Relaxed surfaces of In5Se8 (F-43m)

Miller indices refer to the conventional cell with roughly a = 11.2 Å. A slab's termination, or an adsorbate's site, needn't be the most stable one. Unless it was free, the lattice is the bulk crystal's, which may come from another functional.

A (210) slab (25 In and 40 Se atoms, net moment 0.4 μB), relaxed in r2SCAN with the first 27 atoms held:
65
Lattice="11.2311 0 0 -5.6156 12.5568 0 0 0 28.4395" pbc="T T F"
In 0 2.511 11.708
Se 7.126 6.858 12.193
Se 4.214 0.631 12.335
In 6.915 0.768 12.289
Se 1.402 6.907 12.339
Se 9.72 0.484 12.384
In -1.299 6.953 12.477
In 4.316 3.092 13.451
Se 4.105 9.561 13.544
Se 7.017 3.138 13.589
In 1.299 9.277 13.639
Se -1.402 9.415 13.593
Se 1.511 3.187 13.735
In 5.616 7.534 14.22
Se 1.511 11.881 14.704
Se -1.402 5.654 14.847
In 1.299 5.791 14.801
Se 4.105 5.507 14.895
Se -4.214 11.93 14.851
In 4.316 11.976 14.988
In -1.299 8.115 15.963
Se 9.829 1.88 16.104
Se 4.105 2.027 16.055
Se 1.402 8.161 16.1
In 1.299 1.743 16.15
Se 7.126 8.21 16.247
In 5.616 0 16.731
Se 1.423 9.257 7.122
Se 6.453 9.867 7.107
In 3.85 9.726 7.817
Se -1.653 12.109 8.168
In -4.603 12.008 8.721
Se 3.937 12.179 8.748
In -0.124 10.094 9.07
Se 1.217 2.073 9.378
Se -1.66 7.996 9.622
In 7.075 8.769 9.589
Se 6.884 2.517 9.795
In 3.66 1.376 9.949
Se 4.487 8.145 9.869
Se 4.821 3.699 10.017
Se -1.125 4.684 10.787
In 4.284 10.644 10.984
Se -4.255 10.912 11.102
Se 1.448 10.771 11.182
In 7.672 4.368 11.487
In -3.559 10.7 16.952
Se 6.976 4.156 17.337
Se 1.448 4.297 17.258
In 4.284 4.425 17.456
Se -1.125 10.384 17.652
Se 4.821 11.369 18.422
In 9.275 1.135 18.49
Se 4.487 6.923 18.571
Se -4.347 12.551 18.644
Se -1.66 7.072 18.817
In 7.075 6.299 18.85
Se 6.832 0.438 19.061
In -0.124 4.974 19.37
Se 3.937 2.889 19.692
In 6.628 3.06 19.719
Se 9.578 2.959 20.271
In 3.85 5.342 20.623
Se 6.453 5.201 21.333
Se 1.423 5.811 21.317

A (100) slab (10 In and 16 Se atoms, net moment 2 μB), relaxed in r2SCAN:
26
Lattice="7.9416 0 0 0 7.9416 0 0 0 22.9773" pbc="T T F"
Se 2.114 0 6.954
Se 5.827 0 6.954
Se 2.336 3.971 7.204
Se 5.605 3.971 7.204
In 3.971 1.812 7.725
In 3.971 6.13 7.725
In 0 0 8.571
In 2.143 3.971 9.988
In 5.799 3.971 9.988
Se 0 2.171 10.081
Se 0 5.771 10.081
Se 3.971 2.007 10.305
Se 3.971 5.934 10.305
Se 1.964 0 12.672
Se 5.978 0 12.672
Se 1.8 3.971 12.897
Se 6.142 3.971 12.897
In 0 1.828 12.989
In 0 6.114 12.989
In 3.971 3.971 14.406
In 2.159 0 15.252
In 5.783 0 15.252
Se 0 1.635 15.773
Se 0 6.307 15.773
Se 3.971 1.856 16.023
Se 3.971 6.085 16.023

A (311) slab (20 In and 32 Se atoms), relaxed in r2SCAN with the first 20 atoms held:
52
Lattice="7.9416 0 0 -3.9708 13.1696 0 0 0 28.6063" pbc="T T F"
In 0 11.794 12.123
Se 2.137 0.644 12.842
Se 5.805 0.644 12.842
Se 0 7.187 12.938
Se 3.971 7.275 13.1
In -1.837 9.024 13.69
In 1.837 9.024 13.69
In 3.971 2.484 13.943
In 0 0 14.208
Se 1.989 4.189 14.633
Se 5.953 4.189 14.633
Se 0 10.773 14.628
Se 3.971 10.593 14.664
In 3.971 5.808 15.51
Se -2.137 7.828 16.228
Se 2.137 7.828 16.228
Se 3.971 1.201 16.324
Se 0 1.288 16.486
In 2.133 3.038 17.076
In 5.808 3.038 17.076
In 0 1.744 7.532
Se 1.992 3.27 7.793
Se 5.95 3.27 7.793
In 0 4.811 9.094
Se -1.847 6.804 9.228
Se 1.847 6.804 9.228
Se 3.971 13.155 9.341
Se 3.971 0.13 9.682
In 1.985 1.821 10.261
In 5.957 1.821 10.261
In 0 8.296 10.602
In 3.971 6.136 10.703
Se -1.921 10.142 11.185
Se 1.921 10.142 11.185
Se 0 3.393 11.278
Se 3.971 3.559 11.253
In 3.971 9.538 17.303
In 0 7.023 17.565
Se 3.971 4.776 18.023
Se -2.1 11.396 18.114
Se 2.1 11.396 18.114
Se 0 4.542 18.194
In 0 0.127 18.822
In 3.971 0.266 19.271
Se 3.971 7.877 19.516
Se 1.914 1.749 19.703
Se 6.028 1.749 19.703
Se 0 8.16 20.065
In -1.702 10.15 20.313
In 1.702 10.15 20.313
Se 3.971 9.326 21.44
Se 0 11.795 21.497

A (110) slab (15 In and 24 Se atoms), relaxed in r2SCAN with the first 13 atoms held:
39
Lattice="7.9416 0 0 0 11.2311 0 0 0 24.4183" pbc="T T F"
Se 1.989 1.402 11.141
Se 5.953 1.402 11.141
In 3.971 5.616 11.141
Se 1.834 7.126 11.141
Se 6.107 7.126 11.141
In 2.133 9.932 11.141
In 5.808 9.932 11.141
In 3.971 1.299 12.978
Se 0 9.72 12.975
Se 0 4.214 13.129
Se 3.971 9.829 13.123
Se 3.971 4.105 13.277
In 0 6.915 13.274
Se 6.925 5.533 5.573
Se 1.012 6.302 6.504
Se 5.85 1.407 7.172
Se 1.965 1.547 7.159
In 6.173 3.923 7.443
In 1.763 4.035 7.646
Se 4.006 4.328 8.901
In 7.893 1.18 9.001
In 3.955 1.183 9.17
In 0.045 6.976 9.167
Se 3.951 9.773 9.153
Se 7.932 9.737 9.302
Se 7.823 4.179 9.45
Se 6.143 1.542 14.84
Se 5.768 7.1 14.945
In 6.074 4.423 15.141
In 1.862 4.398 15.226
Se 1.967 7.174 15.158
In 0.063 10.998 15.19
Se 2.13 1.353 15.28
In 7.736 7.165 16.606
In 4.387 1.313 16.72
Se 4.046 3.917 16.957
Se 7.896 4.597 17.208
Se 7.386 9.86 17.549
Se 5.051 10.257 17.865
